Relaxed structures: Ag2HfCl6

In a sheet of Ag2HfCl6, one Ag atom in 8 was replaced by Zn or Pb. All runs used one cell of 36 atoms, in which the atoms and the in-plane lattice relaxed.

A sheet of Ag2HfCl6, relaxed in r2SCAN:
36
Lattice="13.4574 0 0 -6.7287 11.6544 0 0 0 15.927" pbc="T T F"
Cl 2.006 0 6.525
Cl 8.735 0 6.525
Cl -1.003 1.737 6.525
Cl 5.726 1.737 6.525
Cl 2.361 4.09 6.525
Cl 9.09 4.09 6.525
Cl -1.358 5.827 6.525
Cl 5.37 5.827 6.525
Cl -4.367 7.565 6.525
Cl 2.361 7.565 6.525
Cl -1.003 9.917 6.525
Cl 5.726 9.917 6.525
Hf 0 0 7.964
Hf 6.729 0 7.964
Ag 3.364 1.942 7.964
Ag 10.093 1.942 7.964
Ag 0 3.885 7.964
Ag 6.729 3.885 7.964
Hf -3.364 5.827 7.964
Hf 3.364 5.827 7.964
Ag 0 7.77 7.964
Ag 6.729 7.77 7.964
Ag -3.364 9.712 7.964
Ag 3.364 9.712 7.964
Cl 4.723 0 9.402
Cl 11.451 0 9.402
Cl 1.003 1.737 9.402
Cl 7.732 1.737 9.402
Cl -2.361 4.09 9.402
Cl 4.367 4.09 9.402
Cl 1.358 5.827 9.402
Cl 8.087 5.827 9.402
Cl -2.361 7.565 9.402
Cl 4.367 7.565 9.402
Cl -5.726 9.917 9.402
Cl 1.003 9.917 9.402

A sheet of Ag2HfCl6, relaxed in PBEsol:
36
Lattice="13.191 0 0 -6.5955 11.4238 0 0 0 15.927" pbc="T T F"
Cl 1.991 0 6.521
Cl 8.586 0 6.521
Cl -0.995 1.724 6.521
Cl 5.6 1.724 6.521
Cl 2.302 3.988 6.521
Cl 8.898 3.988 6.521
Cl -1.307 5.712 6.521
Cl 5.288 5.712 6.521
Cl -4.293 7.436 6.521
Cl 2.302 7.436 6.521
Cl -0.995 9.7 6.521
Cl 5.6 9.7 6.521
Hf 0 0 7.964
Hf 6.596 0 7.964
Ag 3.298 1.904 7.964
Ag 9.893 1.904 7.964
Ag 0 3.808 7.964
Ag 6.596 3.808 7.964
Hf -3.298 5.712 7.964
Hf 3.298 5.712 7.964
Ag 0 7.616 7.964
Ag 6.596 7.616 7.964
Ag -3.298 9.52 7.964
Ag 3.298 9.52 7.964
Cl 4.605 0 9.406
Cl 11.2 0 9.406
Cl 0.995 1.724 9.406
Cl 7.591 1.724 9.406
Cl -2.302 3.988 9.406
Cl 4.293 3.988 9.406
Cl 1.307 5.712 9.406
Cl 7.903 5.712 9.406
Cl -2.302 7.436 9.406
Cl 4.293 7.436 9.406
Cl -5.6 9.7 9.406
Cl 0.995 9.7 9.406

Zn substituting for Ag in a sheet of Ag2HfCl6, 1 in 8, spin-polarized, relaxed in r2SCAN:
36
Lattice="13.3865 0 0 -6.6933 11.5931 0 0 0 15.927" pbc="T T F"
Cl 8.637 0.015 6.514
Cl -0.952 1.781 6.535
Cl 9.078 4.043 6.517
Cl 5.365 5.731 6.535
Cl -1.347 5.84 6.517
Cl 2.362 7.473 6.514
Cl 9.003 7.506 6.517
Cl -1.066 9.878 6.535
Cl 5.734 9.902 6.514
Cl 2.129 0.175 6.584
Cl 5.477 1.756 6.584
Cl 2.434 3.865 6.584
Hf 0.053 0.031 7.964
Hf 6.64 0.031 7.964
Zn 3.347 1.932 7.964
Ag 10.04 1.861 7.964
Ag -0.05 3.893 7.964
Ag 6.743 3.893 7.964
Hf 3.347 5.735 7.964
Hf -3.347 5.797 7.964
Ag 0.062 7.764 7.964
Ag 6.631 7.764 7.964
Ag -3.347 9.603 7.964
Ag 3.347 9.661 7.964
Cl 4.564 0.175 9.343
Cl 1.216 1.756 9.343
Cl 4.259 3.865 9.343
Cl 11.443 0.015 9.413
Cl 7.646 1.781 9.392
Cl 11.002 4.043 9.41
Cl 1.328 5.731 9.392
Cl 8.04 5.84 9.41
Cl -2.309 7.506 9.41
Cl 4.331 7.473 9.413
Cl -5.627 9.878 9.392
Cl 0.959 9.902 9.413

Zn substituting for Ag in a sheet of Ag2HfCl6, 1 in 8, spin-polarized, relaxed in PBEsol:
36
Lattice="13.154 0 0 -6.577 11.3917 0 0 0 15.927" pbc="T T F"
Cl -0.95 1.776 6.542
Cl 8.935 3.938 6.517
Cl 5.301 5.631 6.542
Cl -1.301 5.769 6.517
Cl 2.331 7.371 6.503
Cl 8.809 7.381 6.517
Cl -1.063 9.681 6.542
Cl 5.605 9.725 6.503
Cl 1.929 11.383 6.503
Cl 2.098 0.16 6.588
Cl 5.39 1.738 6.588
Cl 2.378 3.799 6.588
Hf 0.039 0.023 7.964
Hf 6.538 0.023 7.964
Ag 9.865 1.786 7.964
Zn 3.288 1.899 7.964
Ag -0.082 3.845 7.964
Ag 6.659 3.845 7.964
Hf -3.288 5.696 7.964
Hf 3.288 5.65 7.964
Ag 0.098 7.651 7.964
Ag 6.479 7.651 7.964
Ag -3.289 9.398 7.964
Ag 3.289 9.493 7.964
Cl 4.479 0.16 9.339
Cl 1.188 1.738 9.339
Cl 4.199 3.799 9.339
Cl 7.527 1.776 9.385
Cl 10.796 3.938 9.41
Cl 1.276 5.631 9.385
Cl 7.878 5.769 9.41
Cl -2.232 7.381 9.41
Cl 4.246 7.371 9.424
Cl -5.514 9.681 9.385
Cl 0.972 9.725 9.424
Cl 4.648 11.383 9.424

Pb substituting for Ag in a sheet of Ag2HfCl6, 1 in 8, spin-polarized, relaxed in r2SCAN:
36
Lattice="13.659 0 0 -6.8295 11.829 0 0 0 15.927" pbc="T T F"
Cl 5.898 1.723 6.521
Cl 2.388 4.247 6.521
Cl 9.247 4.159 6.529
Cl -1.396 5.929 6.529
Cl 2.384 7.73 6.519
Cl 9.222 7.655 6.529
Cl 5.773 10.029 6.519
Cl -4.872 11.774 6.521
Cl 2.087 11.814 6.519
Cl -1.018 1.764 6.581
Cl 5.451 5.914 6.581
Cl -1.019 10.066 6.581
Pb 3.415 1.972 7.964
Ag 10.244 2.015 7.964
Ag -0.09 3.995 7.964
Ag 6.919 3.995 7.964
Hf -3.415 5.915 7.964
Hf 3.415 6.049 7.964
Ag -0.037 7.864 7.964
Ag 6.867 7.864 7.964
Ag -3.415 9.754 7.964
Ag 3.415 9.858 7.964
Hf 0.116 11.762 7.964
Hf 6.713 11.762 7.964
Cl 7.847 1.764 9.346
Cl 1.378 5.914 9.346
Cl -5.811 10.066 9.346
Cl 0.931 1.723 9.406
Cl 4.441 4.247 9.406
Cl 11.241 4.159 9.398
Cl 8.226 5.929 9.398
Cl -2.393 7.655 9.398
Cl 4.445 7.73 9.408
Cl 1.057 10.029 9.408
Cl -1.958 11.774 9.406
Cl 4.742 11.814 9.408

Pb substituting for Ag in a sheet of Ag2HfCl6, 1 in 8, spin-polarized, relaxed in PBEsol:
36
Lattice="13.4209 0 0 -6.7105 11.6229 0 0 0 15.927" pbc="T T F"
Cl 5.811 1.703 6.528
Cl 9.085 4.062 6.529
Cl 2.33 4.181 6.528
Cl -1.35 5.837 6.529
Cl 9.041 7.535 6.529
Cl 2.328 7.628 6.511
Cl 5.651 9.825 6.511
Cl -4.786 11.551 6.528
Cl 2.087 11.604 6.511
Cl -1.01 1.754 6.588
Cl 5.38 5.809 6.588
Cl -1.014 9.871 6.588
Pb 3.355 1.937 7.964
Ag 10.066 1.97 7.964
Ag -0.106 3.936 7.964
Ag 6.817 3.936 7.964
Hf -3.355 5.811 7.964
Hf 3.355 5.967 7.964
Ag -0.029 7.732 7.964
Ag 6.739 7.732 7.964
Ag -3.355 9.563 7.964
Ag 3.355 9.686 7.964
Hf 0.134 11.545 7.964
Hf 6.576 11.545 7.964
Cl 7.721 1.754 9.339
Cl 1.331 5.809 9.339
Cl -5.696 9.871 9.339
Cl 0.9 1.703 9.399
Cl 11.047 4.062 9.398
Cl 4.38 4.181 9.399
Cl 8.06 5.837 9.398
Cl -2.331 7.535 9.398
Cl 4.382 7.628 9.416
Cl 1.06 9.825 9.416
Cl -1.924 11.551 9.399
Cl 4.624 11.604 9.416
